Relaxed point defects in ScTi4N6 (Cmcm)

Each is one defect in a periodic cell, named by the atoms that it adds and removes. Nearby atoms may have rearranged, and its site needn't be the most stable one. Unless it was free, the lattice is the bulk crystal's, which may come from another functional.

W in place of one N atom (N59Sc10Ti40W), relaxed in r2SCAN:
110
Lattice="-7.3757 -4.93 0 7.3757 -4.93 0 0 0 15.2417" pbc="T T T"
N -1.464 -4.923 0.047
N -4.404 -4.936 0.068
N 1.472 -4.93 0.071
N 4.428 -4.926 0.066
Ti -1.509 -8.486 0.815
Ti 1.528 -8.52 0.801
Ti -2.955 -3.675 0.796
Ti 2.945 -3.659 0.816
Ti 0.011 -3.633 0.784
N -2.949 -7.197 1.329
N 0.011 -7.191 1.348
N 2.974 -7.197 1.312
N -1.449 -2.254 1.295
N 1.459 -2.25 1.292
Ti -4.412 -5.978 2.123
Ti 1.462 -5.974 2.147
Ti 4.439 -5.97 2.119
Ti -1.452 -5.966 2.152
Ti 0.015 -1.088 2.239
N -5.925 -4.597 2.457
N -2.943 -4.562 2.495
N 0.006 -4.562 2.496
N 2.958 -4.572 2.503
N 5.945 -4.6 2.456
Sc 0.019 -8.391 3.834
N -4.416 -6.802 3.835
N -1.464 -6.802 3.845
N 1.493 -6.804 3.846
N 4.442 -6.786 3.835
Sc -4.407 -3.452 3.838
Sc 4.436 -3.457 3.839
Sc 1.488 -3.466 3.865
Sc -1.465 -3.444 3.866
N 0.017 -1.886 3.882
N -5.863 -4.573 5.165
N -2.931 -4.577 5.195
N 0.014 -4.582 5.201
N 2.96 -4.582 5.181
N 5.918 -4.577 5.17
Ti -4.409 -5.969 5.543
Ti -1.46 -5.978 5.539
Ti 1.496 -5.984 5.558
Ti 4.449 -5.957 5.564
Ti 0.02 -0.987 5.651
N -2.936 -7.205 6.355
N 0.022 -7.204 6.36
N 2.986 -7.197 6.367
N -1.463 -2.291 6.358
N 1.487 -2.279 6.365
Ti 1.502 -8.58 6.902
Ti -1.46 -8.525 6.881
Ti -2.93 -3.636 6.893
Ti 0.018 -3.647 6.889
Ti 2.957 -3.644 6.885
N -4.4 -4.943 7.621
N -1.456 -4.93 7.648
N 1.49 -4.941 7.623
N 4.446 -4.931 7.622
N 0.024 -0.019 7.592
Ti 2.934 -6.281 8.345
Ti -1.446 -1.306 8.327
Ti 1.534 -1.345 8.342
Ti -2.914 -6.213 8.369
Ti 0.005 -6.218 8.371
N -1.449 -7.609 8.849
N 1.515 -7.585 8.885
N -2.942 -2.671 8.909
N 0.027 -2.664 8.918
N 2.962 -2.662 8.887
Ti 0.144 -8.919 9.413
Ti 4.32 -3.971 9.448
Ti -4.385 -3.904 9.736
Ti -1.46 -3.852 9.694
Ti 1.472 -3.903 9.726
N -5.865 -5.302 10.085
N -2.936 -5.284 10.085
N 0.026 -5.279 10.085
N 2.967 -5.292 10.082
N 5.923 -5.336 10.073
Sc 0.079 -1.586 11.433
N 0.038 -7.885 11.518
Sc 4.398 -6.499 11.461
Sc -4.386 -6.4 11.466
Sc 1.488 -6.375 11.463
Sc -1.45 -6.183 11.468
Ti 5.978 -4.063 11.486
N -4.432 -3.08 11.468
N -1.457 -3.103 11.46
N 1.521 -3.093 11.46
N 4.483 -3.008 11.476
N -5.886 -5.307 12.838
N -2.94 -5.279 12.84
N 2.954 -5.288 12.849
N 5.905 -5.355 12.886
N 0.016 -5.282 12.854
Ti -4.402 -3.903 13.186
Ti -1.461 -3.853 13.229
Ti 1.452 -3.888 13.197
Ti 4.282 -3.96 13.466
W 0.1 -8.967 13.643
N -2.942 -2.662 14.007
N 0.011 -2.668 14.037
N 2.943 -2.655 14.021
N -1.461 -7.615 14.088
N 1.514 -7.584 14.071
Ti 2.91 -6.274 14.586
Ti -2.909 -6.222 14.562
Ti -0.004 -6.219 14.561
Ti -1.517 -1.355 14.594
Ti 1.555 -1.355 14.579

Pd in place of one Sc atom (N60PdSc9Ti40), relaxed in r2SCAN:
110
Lattice="-7.3757 -4.93 0 7.3757 -4.93 0 0 0 15.2417" pbc="T T T"
Ti -1.467 -8.597 0.739
Ti 1.471 -8.597 0.739
Ti -2.949 -3.683 0.738
Ti 2.954 -3.683 0.738
Ti 0.002 -3.637 0.759
N 0.002 -7.189 1.165
N -2.938 -7.235 1.251
N 2.943 -7.235 1.251
N -1.471 -2.294 1.256
N 1.475 -2.294 1.256
Ti -4.408 -6.03 2.076
Ti -1.454 -6.014 2.053
Ti 1.459 -6.014 2.053
Ti 4.412 -6.03 2.076
Ti 0.002 -0.985 2.131
N -5.836 -4.652 2.358
N 5.841 -4.652 2.358
N -2.946 -4.612 2.429
N 0.002 -4.589 2.433
N 2.95 -4.612 2.429
Sc -4.518 -3.494 3.749
Sc 4.522 -3.494 3.749
N -4.389 -6.848 3.802
N -1.451 -6.801 3.805
N 1.456 -6.801 3.805
N 4.394 -6.848 3.802
Sc -1.492 -3.496 3.797
Sc 1.496 -3.496 3.797
N 0.002 -1.902 3.8
Pd 0.002 -8.18 4.386
N -5.868 -4.601 5.196
N -2.948 -4.597 5.178
N 0.002 -4.584 5.182
N 2.952 -4.597 5.178
N 5.873 -4.601 5.196
Ti -4.398 -6.017 5.504
Ti 4.402 -6.017 5.504
Ti 0.002 -1.038 5.463
Ti -1.461 -5.993 5.557
Ti 1.465 -5.993 5.557
N -1.468 -2.268 6.348
N 1.473 -2.268 6.348
N -2.944 -7.198 6.37
N 2.948 -7.198 6.37
N 0.002 -7.097 6.572
Ti -1.471 -8.563 6.895
Ti 1.476 -8.563 6.895
Ti -2.949 -3.656 6.869
Ti 2.954 -3.656 6.869
Ti 0.002 -3.626 6.867
N 0.002 -9.839 7.634
N -4.424 -4.912 7.635
N -1.482 -4.896 7.641
N 1.487 -4.896 7.641
N 4.429 -4.912 7.635
Ti -2.955 -6.191 8.389
Ti 0.002 -6.199 8.396
Ti 2.96 -6.191 8.389
Ti -1.475 -1.262 8.371
Ti 1.479 -1.262 8.371
N -1.482 -7.563 8.926
N 1.487 -7.563 8.926
N -2.95 -2.631 8.894
N 0.002 -2.636 8.884
N 2.955 -2.631 8.894
Ti 0.002 -8.79 9.724
Ti -1.465 -3.857 9.716
Ti 1.469 -3.857 9.716
Ti -4.421 -3.848 9.72
Ti 4.425 -3.848 9.72
N -5.899 -5.268 10.067
N -2.945 -5.261 10.074
N 2.949 -5.261 10.074
N 5.904 -5.268 10.067
N 0.002 -5.232 10.102
N 0.002 -7.979 11.432
Sc -4.424 -6.385 11.425
Sc -1.474 -6.389 11.428
Sc 1.478 -6.389 11.428
Sc 4.429 -6.385 11.425
N -4.415 -3.051 11.432
N 4.42 -3.051 11.432
N -1.475 -3.041 11.433
N 1.479 -3.041 11.433
Sc 0.002 -1.456 11.432
N -5.897 -5.282 12.787
N -2.94 -5.28 12.781
N 0.002 -5.263 12.781
N 2.944 -5.28 12.781
N 5.901 -5.282 12.787
Ti 0.002 -8.797 13.141
Ti -4.426 -3.87 13.146
Ti -1.467 -3.87 13.138
Ti 1.471 -3.87 13.138
Ti 4.43 -3.87 13.146
N -1.477 -7.584 13.943
N 1.481 -7.584 13.943
N -2.948 -2.656 13.967
N 0.002 -2.656 13.969
N 2.953 -2.656 13.967
Ti -2.949 -6.219 14.466
Ti 0.002 -6.224 14.486
Ti 2.954 -6.219 14.466
Ti -1.477 -1.287 14.482
Ti 1.481 -1.286 14.482
N -4.411 -4.94 15.201
N -1.474 -4.934 15.233
N 1.479 -4.934 15.233
N 4.416 -4.94 15.201
N 0.002 -0.011 15.22

Pd in place of one Ti atom (N60PdSc10Ti39), relaxed in r2SCAN:
110
Lattice="-7.3757 -4.93 0 7.3757 -4.93 0 0 0 15.2417" pbc="T T T"
N -4.427 -4.921 0.01
N -1.475 -4.918 0.012
N 1.475 -4.918 0.012
N 4.427 -4.921 0.01
N 0 -0.004 0.036
Ti -1.47 -8.576 0.752
Ti 1.47 -8.576 0.752
Ti -2.947 -3.645 0.767
Ti 0 -3.646 0.773
Ti 2.947 -3.645 0.767
N -2.954 -7.205 1.28
N 0 -7.205 1.279
N 2.954 -7.205 1.28
N -1.479 -2.279 1.266
N 1.479 -2.279 1.266
Ti -4.433 -5.994 2.091
Ti -1.479 -6 2.106
Ti 1.479 -6 2.106
Ti 4.433 -5.994 2.091
Ti 0 -1.061 2.096
N -5.896 -4.584 2.45
N -2.95 -4.585 2.449
N 2.95 -4.585 2.449
N 5.896 -4.584 2.45
N 0 -4.588 2.452
Sc 0 -8.409 3.807
N -4.427 -6.817 3.798
N -1.474 -6.81 3.812
N 1.474 -6.81 3.812
N 4.427 -6.817 3.798
Sc -4.426 -3.476 3.806
Sc -1.474 -3.475 3.826
Sc 1.474 -3.475 3.826
Sc 4.426 -3.476 3.806
N 0 -1.907 3.778
N -5.878 -4.594 5.138
N 5.878 -4.594 5.138
N -2.948 -4.605 5.17
N 0 -4.61 5.177
N 2.948 -4.605 5.17
Ti -4.426 -6.009 5.507
Ti -1.484 -6.013 5.539
Ti 1.484 -6.013 5.539
Ti 4.426 -6.009 5.507
Ti 0 -1.087 5.518
N -2.952 -7.225 6.334
N 0 -7.233 6.35
N 2.952 -7.225 6.334
N -1.483 -2.319 6.309
N 1.483 -2.319 6.309
Ti -1.465 -8.623 6.845
Ti 1.465 -8.623 6.845
Ti 0 -3.68 6.857
Ti -2.948 -3.645 6.853
Ti 2.948 -3.645 6.853
N 0 -0.111 7.384
N -1.474 -4.953 7.624
N 1.474 -4.953 7.624
N -4.434 -4.946 7.607
N 4.434 -4.946 7.607
Ti 0 -6.265 8.409
Ti -2.991 -6.186 8.371
Ti 2.991 -6.186 8.371
Ti -1.444 -1.26 8.363
Ti 1.444 -1.26 8.363
N -1.504 -7.569 8.866
N 1.504 -7.569 8.866
N -2.957 -2.659 8.865
N 0 -2.654 8.876
N 2.957 -2.659 8.865
Pd 0 -8.925 9.645
Ti -4.453 -3.856 9.727
Ti -1.48 -3.859 9.704
Ti 1.48 -3.859 9.704
Ti 4.453 -3.856 9.727
N -5.828 -5.338 10.08
N -2.96 -5.256 10.057
N 0 -5.273 10.069
N 2.96 -5.256 10.057
N 5.828 -5.338 10.08
N -4.435 -3.043 11.44
N -1.474 -3.043 11.429
N 1.474 -3.043 11.429
N 4.435 -3.043 11.44
Sc 0 -1.426 11.43
Sc -4.419 -6.381 11.47
Sc -1.462 -6.372 11.462
Sc 1.462 -6.372 11.462
Sc 4.419 -6.381 11.47
N 0 -7.821 11.619
N -5.889 -5.264 12.806
N -2.952 -5.252 12.811
N 2.952 -5.252 12.811
N 5.889 -5.264 12.806
N 0 -5.224 12.825
Ti 0 -8.74 13.146
Ti -1.471 -3.835 13.149
Ti 1.471 -3.835 13.149
Ti -4.425 -3.852 13.159
Ti 4.425 -3.852 13.159
N -1.495 -7.561 14.026
N 1.495 -7.561 14.026
N -2.953 -2.631 13.974
N 0 -2.627 13.975
N 2.953 -2.631 13.974
Ti -2.948 -6.197 14.498
Ti 0 -6.18 14.501
Ti 2.948 -6.197 14.498
Ti -1.469 -1.254 14.487
Ti 1.469 -1.254 14.487

Pd in place of one N atom (N59PdSc10Ti40), relaxed in r2SCAN:
110
Lattice="-7.3757 -4.93 0 7.3757 -4.93 0 0 0 15.2417" pbc="T T T"
Ti 1.494 -8.566 0.72
Ti -1.52 -8.515 0.7
Ti -2.952 -3.656 0.743
Ti 0.011 -3.663 0.743
Ti 2.934 -3.648 0.72
N 1.473 -2.263 1.149
N -0.015 -7.203 1.227
N -1.479 -2.273 1.229
N -2.969 -7.203 1.252
N 2.959 -7.217 1.253
Ti -0.122 -0.943 1.734
Ti 1.469 -6.057 2.041
Ti -4.405 -5.994 2.049
Ti -1.473 -6.004 2.101
Ti 4.404 -5.998 2.088
N -2.943 -4.581 2.445
N -0.005 -4.597 2.433
N 2.968 -4.614 2.418
N 5.875 -4.568 2.397
N -5.885 -4.534 2.411
Sc 0.001 -8.454 3.811
N -4.42 -6.848 3.811
N -1.471 -6.833 3.811
N 1.474 -6.786 3.811
N 4.473 -6.813 3.811
Sc 1.53 -3.8 3.811
Sc -4.409 -3.457 3.811
Sc -1.433 -3.472 3.811
Sc 4.433 -3.487 3.811
Pd 0.834 -1.427 3.812
N -2.943 -4.58 5.178
N -0.005 -4.597 5.19
N 2.968 -4.614 5.205
N 5.875 -4.568 5.225
N -5.885 -4.534 5.211
Ti -1.473 -6.004 5.522
Ti 4.404 -5.998 5.534
Ti 1.469 -6.057 5.581
Ti -4.405 -5.994 5.574
Ti -0.122 -0.943 5.889
N -2.969 -7.203 6.37
N -0.014 -7.202 6.395
N 2.959 -7.217 6.37
N -1.479 -2.273 6.394
N 1.473 -2.262 6.473
Ti 1.494 -8.565 6.902
Ti -1.52 -8.515 6.923
Ti -2.951 -3.655 6.879
Ti 0.011 -3.663 6.88
Ti 2.934 -3.648 6.902
N -4.42 -4.93 7.644
N -1.478 -4.925 7.642
N 1.467 -4.937 7.632
N 7.362 -4.927 7.648
N 4.41 -4.92 7.676
Ti -2.953 -6.195 8.398
Ti -0.006 -6.217 8.389
Ti 2.943 -6.205 8.402
Ti 1.489 -1.324 8.409
Ti -1.522 -1.301 8.452
N -1.48 -7.583 8.896
N 1.469 -7.583 8.906
N -0.011 -2.65 8.933
N 2.95 -2.651 8.92
N -2.957 -2.649 8.908
Ti 0.005 -8.806 9.724
Ti -4.431 -3.871 9.721
Ti -1.47 -3.873 9.725
Ti 1.459 -3.873 9.733
Ti 4.405 -3.862 9.717
N -5.906 -5.268 10.09
N -2.957 -5.283 10.082
N -0.007 -5.285 10.081
N 2.941 -5.283 10.085
N 5.901 -5.272 10.094
N -0.007 -7.984 11.432
Sc -4.428 -6.392 11.432
Sc -1.481 -6.395 11.432
Sc 1.468 -6.399 11.432
Sc 4.415 -6.394 11.432
N -4.428 -3.053 11.432
N -1.487 -3.057 11.432
N 1.473 -3.054 11.432
N 4.423 -3.051 11.432
Sc -0.003 -1.473 11.432
N -5.906 -5.268 12.774
N -2.957 -5.283 12.782
N -0.007 -5.285 12.783
N 2.941 -5.283 12.779
N 5.901 -5.273 12.77
Ti 0.005 -8.806 13.14
Ti -4.431 -3.871 13.143
Ti -1.47 -3.873 13.139
Ti 1.459 -3.873 13.131
Ti 4.405 -3.862 13.147
N -0.011 -2.65 13.932
N 2.95 -2.651 13.944
N -1.48 -7.584 13.969
N 1.469 -7.583 13.958
N -2.957 -2.649 13.956
Ti -1.522 -1.302 14.413
Ti -2.953 -6.195 14.466
Ti -0.006 -6.217 14.475
Ti 2.943 -6.205 14.462
Ti 1.489 -1.324 14.455
N -4.42 -4.93 15.22
N -1.478 -4.925 15.222
N 1.467 -4.937 15.232
N 4.41 -4.92 15.188
N 7.362 -4.927 15.217

V in place of one Sc atom (N60Sc9Ti40V, net moment 1.9 μB), relaxed in r2SCAN:
110
Lattice="-7.3757 -4.93 0 7.3757 -4.93 0 0 0 15.2417" pbc="T T T"
N -4.431 -4.93 0.016
N -1.477 -4.924 0.003
N 1.477 -4.924 0.003
N 4.431 -4.93 0.016
Ti -1.47 -8.569 0.744
Ti 1.47 -8.569 0.744
Ti -2.949 -3.658 0.768
Ti 2.949 -3.658 0.768
Ti 0 -3.647 0.769
N 0 -7.185 1.201
N -2.953 -7.215 1.282
N 2.953 -7.215 1.282
N -1.475 -2.278 1.274
N 1.475 -2.278 1.274
Ti -4.415 -6.008 2.093
Ti -1.46 -6.019 2.105
Ti 1.46 -6.019 2.105
Ti 4.415 -6.008 2.093
Ti 0 -1.04 2.126
N -5.947 -4.558 2.473
N -2.948 -4.598 2.451
N 0 -4.591 2.453
N 2.948 -4.598 2.451
N 5.947 -4.558 2.473
V 0 -8.51 3.81
N -1.387 -6.89 3.81
N 1.387 -6.89 3.81
N -4.41 -6.809 3.81
N 4.41 -6.809 3.81
Sc -4.472 -3.479 3.81
Sc -1.483 -3.48 3.81
Sc 1.483 -3.48 3.81
Sc 4.472 -3.479 3.81
N 0 -1.91 3.81
N -5.947 -4.558 5.148
N 5.947 -4.558 5.148
N -2.948 -4.598 5.169
N 0 -4.591 5.168
N 2.948 -4.598 5.169
Ti -4.415 -6.008 5.528
Ti -1.46 -6.019 5.516
Ti 1.46 -6.019 5.516
Ti 4.415 -6.008 5.528
Ti 0 -1.04 5.495
N -2.953 -7.215 6.339
N 2.953 -7.215 6.339
N -1.475 -2.278 6.347
N 1.475 -2.278 6.347
N 0 -7.185 6.42
Ti -1.47 -8.569 6.877
Ti 1.47 -8.569 6.877
Ti -2.949 -3.658 6.853
Ti 2.949 -3.658 6.853
Ti 0 -3.647 6.852
N 0 -9.856 7.626
N -4.431 -4.93 7.605
N -1.477 -4.924 7.618
N 1.477 -4.924 7.618
N 4.431 -4.93 7.605
Ti -2.951 -6.205 8.379
Ti 0 -6.204 8.367
Ti 2.951 -6.205 8.379
Ti -1.474 -1.276 8.371
Ti 1.474 -1.276 8.371
N -1.48 -7.577 8.886
N 1.48 -7.577 8.886
N -2.952 -2.645 8.884
N 0 -2.646 8.882
N 2.952 -2.645 8.884
Ti 0 -8.789 9.714
Ti -4.424 -3.853 9.715
Ti -1.471 -3.855 9.711
Ti 1.471 -3.855 9.711
Ti 4.424 -3.853 9.715
N -5.9 -5.273 10.065
N -2.952 -5.272 10.064
N 0 -5.266 10.073
N 2.952 -5.272 10.064
N 5.9 -5.273 10.065
N 0 -7.975 11.431
Sc -4.427 -6.38 11.431
Sc -1.472 -6.374 11.431
Sc 1.472 -6.374 11.431
Sc 4.427 -6.38 11.431
N -4.426 -3.046 11.431
N -1.476 -3.046 11.431
N 1.476 -3.046 11.431
N 4.426 -3.046 11.431
Sc 0 -1.45 11.431
N -5.9 -5.273 12.797
N -2.952 -5.272 12.799
N 0 -5.266 12.79
N 2.952 -5.272 12.799
N 5.9 -5.273 12.797
Ti 0 -8.789 13.149
Ti -4.424 -3.853 13.148
Ti 4.424 -3.853 13.148
Ti -1.471 -3.855 13.151
Ti 1.471 -3.855 13.151
N -1.48 -7.577 13.976
N 1.48 -7.577 13.976
N -2.952 -2.645 13.978
N 0 -2.646 13.98
N 2.952 -2.645 13.978
Ti -2.951 -6.205 14.483
Ti 0 -6.204 14.496
Ti 2.951 -6.205 14.483
Ti -1.474 -1.276 14.491
Ti 1.474 -1.276 14.491
N 0 -9.856 15.236

V in place of one Ti atom (N60Sc10Ti39V, net moment 2.3 μB), relaxed in r2SCAN:
110
Lattice="-7.3757 -4.93 0 7.3757 -4.93 0 0 0 15.2417" pbc="T T T"
N 0 -9.858 0.001
N -4.425 -4.929 0.002
N -1.475 -4.928 0.003
N 1.475 -4.928 0.003
N 4.425 -4.929 0.002
Ti -1.475 -8.584 0.761
Ti 1.475 -8.584 0.761
Ti -2.949 -3.655 0.76
Ti 0 -3.654 0.762
Ti 2.949 -3.655 0.76
N -2.95 -7.212 1.271
N 0 -7.212 1.271
N 2.95 -7.212 1.271
N -1.475 -2.281 1.269
N 1.475 -2.281 1.269
Ti -4.426 -6.004 2.101
Ti -1.475 -6.004 2.105
Ti 1.475 -6.004 2.105
Ti 4.426 -6.004 2.101
Ti 0 -1.071 2.102
N -5.902 -4.586 2.449
N -2.951 -4.585 2.448
N 0 -4.583 2.45
N 2.951 -4.585 2.448
N 5.902 -4.586 2.449
Sc 0 -8.396 3.828
N -4.426 -6.808 3.814
N -1.479 -6.804 3.814
N 1.479 -6.804 3.814
N 4.426 -6.808 3.814
Sc -4.428 -3.472 3.816
Sc -1.477 -3.476 3.822
Sc 1.477 -3.476 3.822
Sc 4.428 -3.472 3.816
N 0 -1.879 3.815
N -5.9 -4.593 5.178
N -2.962 -4.58 5.171
N 0 -4.585 5.176
N 2.962 -4.58 5.171
N 5.9 -4.593 5.178
Ti -4.427 -5.987 5.535
Ti 4.427 -5.987 5.535
Ti 0 -1.061 5.533
Ti -1.47 -5.993 5.55
Ti 1.47 -5.993 5.55
N 0 -7.232 6.307
N -2.947 -7.211 6.356
N 2.947 -7.211 6.356
N -1.475 -2.282 6.356
N 1.475 -2.282 6.356
Ti -1.462 -8.564 6.884
Ti 1.462 -8.564 6.884
Ti -2.949 -3.657 6.874
Ti 0 -3.658 6.879
Ti 2.949 -3.657 6.874
N -4.418 -4.941 7.622
N -1.481 -4.925 7.609
N 1.481 -4.925 7.609
N 4.418 -4.941 7.622
N 0 -0.001 7.629
V 0 -6.24 8.275
Ti -2.927 -6.215 8.373
Ti 2.927 -6.215 8.373
Ti -1.486 -1.28 8.382
Ti 1.486 -1.28 8.382
N -1.486 -7.593 8.885
N 1.486 -7.593 8.885
N 0 -2.663 8.883
N -2.959 -2.647 8.886
N 2.959 -2.647 8.886
Ti 0 -8.766 9.695
Ti -4.421 -3.859 9.702
Ti -1.444 -3.911 9.705
Ti 1.444 -3.911 9.705
Ti 4.421 -3.859 9.702
N -5.898 -5.277 10.063
N -2.938 -5.28 10.068
N 0 -5.262 10.099
N 2.938 -5.28 10.068
N 5.898 -5.277 10.063
N 0 -7.979 11.429
Sc -4.424 -6.391 11.421
Sc -1.469 -6.378 11.431
Sc 1.469 -6.378 11.431
Sc 4.424 -6.391 11.421
N -4.423 -3.054 11.43
N -1.475 -3.05 11.426
N 1.475 -3.05 11.426
N 4.423 -3.054 11.43
Sc 0 -1.457 11.421
N -5.901 -5.271 12.794
N -2.951 -5.271 12.796
N 0 -5.268 12.803
N 2.951 -5.271 12.796
N 5.901 -5.271 12.794
Ti 0 -8.783 13.141
Ti -4.424 -3.855 13.14
Ti 4.424 -3.855 13.14
Ti -1.475 -3.848 13.136
Ti 1.475 -3.848 13.136
N -1.475 -7.574 13.974
N 1.475 -7.574 13.974
N -2.951 -2.644 13.973
N 0 -2.642 13.973
N 2.951 -2.644 13.973
Ti -2.949 -6.202 14.482
Ti 0 -6.199 14.487
Ti 2.949 -6.202 14.482
Ti -1.475 -1.271 14.482
Ti 1.475 -1.271 14.482

V in place of one N atom (N59Sc10Ti40V), relaxed in r2SCAN:
110
Lattice="-7.3757 -4.93 0 7.3757 -4.93 0 0 0 15.2417" pbc="T T T"
N -4.426 -4.953 0.009
N 4.426 -4.953 0.009
N -1.48 -4.948 0.013
N 1.48 -4.948 0.013
Ti -1.475 -8.574 0.744
Ti 1.475 -8.574 0.744
Ti -2.94 -3.665 0.736
Ti 2.94 -3.665 0.736
Ti 0 -3.621 0.752
N -2.939 -7.213 1.267
N 0 -7.225 1.271
N 2.939 -7.213 1.267
N -1.477 -2.288 1.28
N 1.477 -2.288 1.28
Ti -4.419 -5.986 2.081
Ti -1.469 -5.973 2.059
Ti 1.469 -5.973 2.059
Ti 4.419 -5.986 2.081
Ti 0 -1.065 2.09
N -5.901 -4.584 2.433
N 5.901 -4.584 2.433
N -2.964 -4.585 2.456
N 0 -4.592 2.453
N 2.964 -4.585 2.456
Sc 0 -8.394 3.761
N -4.424 -6.807 3.797
N -1.469 -6.799 3.799
N 1.469 -6.799 3.799
N 4.424 -6.807 3.797
Sc -4.43 -3.463 3.793
Sc -1.477 -3.469 3.782
Sc 1.477 -3.469 3.782
Sc 4.43 -3.463 3.793
N 0 -1.874 3.795
N -5.909 -4.561 5.152
N -2.944 -4.582 5.151
N 0 -4.586 5.153
N 2.944 -4.582 5.151
N 5.909 -4.561 5.152
Ti -4.434 -5.995 5.505
Ti -1.489 -5.972 5.494
Ti 1.489 -5.972 5.494
Ti 4.434 -5.995 5.505
Ti 0 -1.056 5.5
N -2.944 -7.205 6.33
N 2.944 -7.205 6.33
N -1.481 -2.275 6.318
N 1.481 -2.275 6.318
N 0 -7.165 6.403
Ti -1.5 -8.594 6.85
Ti 1.5 -8.594 6.85
Ti -2.957 -3.629 6.824
Ti 0 -3.61 6.841
Ti 2.957 -3.629 6.824
N 0 -9.858 7.591
N -4.43 -4.924 7.592
N -1.468 -4.918 7.642
N 1.468 -4.918 7.642
N 4.43 -4.924 7.592
Ti 0 -6.305 8.215
Ti -2.973 -6.231 8.347
Ti 2.973 -6.231 8.347
Ti -1.447 -1.277 8.337
Ti 1.447 -1.277 8.337
N 0 -2.67 8.809
N -1.461 -7.56 8.89
N 1.461 -7.56 8.89
N -2.976 -2.632 8.856
N 2.976 -2.632 8.856
Ti -1.607 -3.903 9.459
Ti 1.607 -3.903 9.459
Ti 0 -8.765 9.687
Ti -4.446 -3.888 9.693
Ti 4.446 -3.888 9.693
N -5.903 -5.279 10.047
N 5.903 -5.279 10.047
N -2.952 -5.296 10.052
N 2.952 -5.296 10.052
V 0 -4.134 11.323
N 0 -8.04 11.436
Sc -4.461 -6.407 11.395
Sc 4.461 -6.407 11.395
N -4.361 -3.118 11.43
N 4.361 -3.118 11.43
N -1.419 -3.03 11.409
N 1.419 -3.03 11.409
Sc 0 -1.293 11.417
Sc -1.569 -6.546 11.52
Sc 1.569 -6.546 11.52
N 0 -5.367 12.717
N -5.896 -5.298 12.794
N -2.962 -5.316 12.798
N 2.962 -5.316 12.798
N 5.896 -5.298 12.794
Ti 0 -8.805 13.196
Ti -4.421 -3.926 13.16
Ti 4.421 -3.926 13.16
Ti -1.527 -3.965 13.362
Ti 1.527 -3.965 13.362
N -1.49 -7.604 13.95
N 1.49 -7.604 13.95
N -2.962 -2.671 14.003
N 0 -2.684 14.038
N 2.962 -2.671 14.003
Ti -2.985 -6.28 14.517
Ti 2.985 -6.28 14.517
Ti 0 -6.21 14.499
Ti -1.464 -1.305 14.503
Ti 1.464 -1.305 14.503
N 0 -0.005 15.226
